Relaxed crystal structures

Fe2Co3Al (P4/mmm), relaxed in r2SCAN:
{"group": "P4/mmm", "cell": {"a": 2.844, "c": 8.489}, "sites": [["Al", "1a", 0, 0, 0], ["Fe", "2g", 0, 0, 0.3324], ["Co", "2h", 0.5, 0.5, 0.1742], ["Co", "1d", 0.5, 0.5, 0.5]]}

Fe2Rh3Al (P-3m1), relaxed in r2SCAN:
{"group": "P-3m1", "cell": {"a": 4.231, "c": 5.166}, "sites": [["Al", "1a", 0, 0, 0], ["Rh", "1b", 0, 0, 0.5], ["Fe", "2d", "1/3", "2/3", 0.3318], ["Rh", "2d", "1/3", "2/3", 0.8319]]}

Fe2Ni3Al (Cmmm), relaxed in r2SCAN:
{"group": "Cmmm", "cell": {"a": 3.615, "b": 10.819, "c": 3.486}, "sites": [["Al", "2a", 0, 0, 0], ["Fe", "4i", 0, 0.3293, 0], ["Ni", "2c", 0.5, 0, 0.5], ["Ni", "4j", 0, 0.1681, 0.5]]}

Fe3Co2Al (P-3m1), relaxed in r2SCAN:
{"group": "P-3m1", "cell": {"a": 4, "c": 5.008}, "sites": [["Al", "1a", 0, 0, 0], ["Fe", "1b", 0, 0, 0.5], ["Fe", "2d", "1/3", "2/3", 0.3232], ["Co", "2d", "1/3", "2/3", 0.8198]]}

Fe2Co3Al (I4/mmm), relaxed in r2SCAN:
{"group": "I4/mmm", "cell": {"a": 4.01, "c": 17.009}, "sites": [["Fe", "2a", 0, 0, 0], ["Fe", "2b", 0, 0, 0.5], ["Al", "4e", 0, 0, 0.1668], ["Fe", "4e", 0, 0, 0.3324], ["Co", "4d", 0, 0.5, 0.25], ["Co", "8g", 0, 0.5, 0.0813]]}
